Relaxed surfaces of YZr2N3 (P-3m1)

Miller indices refer to the conventional cell with roughly a = 3.3 Å, c = 8.1 Å. A slab's termination, or an adsorbate's site, needn't be the most stable one. Unless it was free, the lattice is the bulk crystal's, which may come from another functional.

A (10-12) slab (15 N, 5 Y and 10 Zr atoms), relaxed in r2SCAN:
30
Lattice="3.2974 0 0 0 9.9398 0 0 0 24.786" pbc="T T F"
N 1.649 1.704 7.723
N 1.649 4.882 7.679
Y 0 6.694 7.679
Zr 0 3.295 7.839
N 1.649 8.439 7.751
Zr 0 0.089 7.91
N 0 3.288 9.966
N 0 6.78 10.046
N 0 0.045 10.063
Zr 1.649 1.647 10.074
Y 1.649 5.061 10.071
Zr 1.649 8.373 10.085
Zr 0 0.029 12.333
N 1.649 1.623 12.362
Y 0 3.377 12.393
N 1.649 5.13 12.424
N 1.649 8.346 12.393
Zr 0 6.724 12.453
Y 1.649 1.692 14.715
Zr 1.649 5.106 14.712
N 0 6.708 14.723
Zr 1.649 8.32 14.701
N 0 9.913 14.74
N 0 3.465 14.82
Zr 0 3.458 16.947
Zr 0 6.664 16.876
N 1.649 8.254 17.035
Y 0 0.059 17.107
N 1.649 1.871 17.107
N 1.649 5.049 17.063

A (10-13) slab (36 N, 12 Y and 24 Zr atoms), relaxed in r2SCAN:
72
Lattice="6.5948 0 0 1.6487 11.8141 0 0 0 27.0983" pbc="T T F"
Y 6.587 0.416 7.598
N 5.045 1.884 8.141
N 1.547 1.873 8.15
Zr 3.296 3.186 8.487
Zr 6.596 3.393 8.581
N 1.672 4.887 8.68
N 4.923 4.886 8.695
Zr 3.294 6.389 9.083
Zr 6.602 6.458 9.1
N 4.952 7.982 9.229
N 1.639 7.95 9.27
Y 3.303 9.706 9.496
Y 6.582 9.721 9.491
N 1.651 11.474 9.856
N 4.943 11.407 10.067
Zr 1.687 1.151 10.264
Zr 4.913 1.152 10.284
N 3.3 2.788 10.589
N 6.596 2.796 10.63
Zr 1.654 4.382 10.967
Zr 4.941 4.382 10.973
N 3.3 5.991 11.17
N 6.591 5.999 11.18
Y 1.651 7.722 11.617
Y 4.944 7.719 11.614
N 3.293 9.409 11.918
N 6.599 9.411 11.923
Zr 1.65 10.978 12.202
Zr 4.943 10.949 12.264
N 1.643 0.707 12.579
N 4.949 0.715 12.57
Zr 3.29 2.289 12.827
Zr 6.601 2.323 12.844
N 1.65 3.871 13.171
N 4.946 3.876 13.169
Y 3.297 5.594 13.542
Y 6.595 5.61 13.557
N 1.648 7.333 13.927
N 4.946 7.328 13.929
Zr 3.291 8.881 14.254
Zr 6.602 8.915 14.271
N 1.654 10.497 14.519
N 4.944 10.489 14.528
Zr 4.949 0.255 14.835
Zr 1.648 0.225 14.897
N 3.293 1.793 15.175
N 6.6 1.795 15.18
Y 1.646 3.482 15.482
Y 4.949 3.485 15.485
N 3.302 5.205 15.918
N 6.592 5.213 15.928
Zr 1.644 6.822 16.131
Zr 4.951 6.822 16.125
N 3.296 8.408 16.469
N 6.592 8.416 16.509
Zr 1.611 10.053 16.834
Zr 4.979 10.052 16.815
N 6.598 11.61 17.031
N 3.295 11.544 17.242
Y 3.31 1.482 17.607
Y 6.589 1.498 17.603
N 1.658 3.254 17.828
N 4.94 3.222 17.87
Zr 3.291 4.746 17.998
Zr 6.598 4.814 18.015
N 1.625 6.317 18.419
N 4.969 6.317 18.404
Zr 3.297 7.811 18.518
Zr 6.596 8.018 18.611
N 1.751 9.331 18.948
N 4.847 9.32 18.957
Y 3.306 10.788 19.5

A (10-12) slab (12 N, 4 Y and 8 Zr atoms), relaxed in RPBE:
24
Lattice="3.3227 0 0 0 10.0163 0 0 0 22.5046" pbc="T T F"
N 1.661 1.697 7.744
N 1.661 4.911 7.674
Y 0 6.736 7.689
N 1.661 8.513 7.759
Zr 0 0.085 7.925
Zr 0 3.315 7.858
N 0 0.045 10.035
N 0 3.307 9.964
N 0 6.823 9.995
Zr 1.661 1.676 10.121
Y 1.661 5.091 10.105
Zr 1.661 8.4 10.145
Zr 0 0.06 12.359
Y 0 3.368 12.4
Zr 0 6.783 12.384
N 1.661 1.636 12.51
N 1.661 5.153 12.54
N 1.661 8.414 12.47
Zr 1.661 5.145 14.646
Zr 1.661 8.374 14.58
N 0 9.962 14.746
Y 1.661 1.723 14.815
N 0 3.548 14.831
N 0 6.762 14.761

A (10-12) slab with H added as an adsorbate (1 H, 24 N, 8 Y and 16 Zr atoms), relaxed in RPBE with the first 24 atoms held:
49
Lattice="6.6453 0 0 0 10.0163 0 0 0 22.5046" pbc="T T F"
N 1.661 4.911 6.424
N 4.984 4.911 6.424
Y 0 6.736 6.439
Y 3.323 6.736 6.439
N 1.661 1.697 6.494
N 4.984 1.697 6.494
N 1.661 8.513 6.509
N 4.984 8.513 6.509
Zr 0 3.315 6.608
Zr 3.323 3.315 6.608
Zr 0 0.085 6.675
Zr 3.323 0.085 6.675
N 0 3.307 8.714
N 3.323 3.307 8.714
N 0 6.823 8.745
N 3.323 6.823 8.745
N 0 0.045 8.785
N 3.323 0.045 8.785
Zr 1.661 1.676 8.871
Zr 4.984 1.676 8.871
Y 1.661 5.091 8.855
Y 4.984 5.091 8.855
Zr 1.661 8.4 8.895
Zr 4.984 8.4 8.895
Zr 0 0.072 11.134
Zr 3.323 0.085 11.129
Zr 0 6.783 11.12
Zr 3.323 6.784 11.118
Y 3.323 3.344 11.18
Y 0 3.355 11.165
N 1.663 8.415 11.228
N 4.982 8.415 11.228
N 1.663 1.627 11.29
N 4.983 1.627 11.29
N 1.665 5.16 11.29
N 4.98 5.16 11.29
Zr 1.663 8.385 13.329
Zr 4.983 8.385 13.329
Zr 1.655 5.146 13.393
Zr 4.99 5.146 13.393
N 0 9.89 13.372
N 0 3.648 13.491
N 0 6.768 13.488
N 3.323 6.767 13.482
N 3.323 9.963 13.525
N 3.323 3.563 13.611
Y 1.604 1.729 13.745
Y 5.041 1.729 13.746
H 0 1.673 15.353

A (10-12) slab with H added as an adsorbate (1 H, 24 N, 8 Y and 16 Zr atoms), relaxed in RPBE with the first 24 atoms held:
49
Lattice="6.6453 0 0 0 10.0163 0 0 0 22.5046" pbc="T T F"
N 1.661 4.911 6.424
N 4.984 4.911 6.424
Y 0 6.736 6.439
Y 3.323 6.736 6.439
N 1.661 1.697 6.494
N 4.984 1.697 6.494
N 1.661 8.513 6.509
N 4.984 8.513 6.509
Zr 0 3.315 6.608
Zr 3.323 3.315 6.608
Zr 0 0.085 6.675
Zr 3.323 0.085 6.675
N 0 3.307 8.714
N 3.323 3.307 8.714
N 0 6.823 8.745
N 3.323 6.823 8.745
N 0 0.045 8.785
N 3.323 0.045 8.785
Zr 1.661 1.676 8.871
Zr 4.984 1.676 8.871
Y 1.661 5.091 8.855
Y 4.984 5.091 8.855
Zr 1.661 8.4 8.895
Zr 4.984 8.4 8.895
Zr 0.019 0.036 11.135
Zr 3.303 0.036 11.135
Y 0.002 3.364 11.148
Y 3.321 3.364 11.148
Zr 0.023 6.801 11.138
Zr 3.3 6.801 11.138
N 1.661 8.409 11.235
N 4.984 8.411 11.248
N 1.661 1.628 11.274
N 4.984 1.625 11.257
N 1.661 5.159 11.302
N 4.984 5.163 11.301
Zr 1.661 5.133 13.407
Zr 4.984 5.139 13.392
Zr 4.984 8.388 13.355
N 3.341 9.972 13.448
N 6.627 9.972 13.448
N 3.329 6.752 13.477
N 6.639 6.752 13.477
Y 1.661 1.711 13.594
Y 4.984 1.721 13.563
N 0.003 3.549 13.575
N 3.32 3.549 13.575
Zr 1.661 8.379 13.569
H 1.661 8.501 15.531
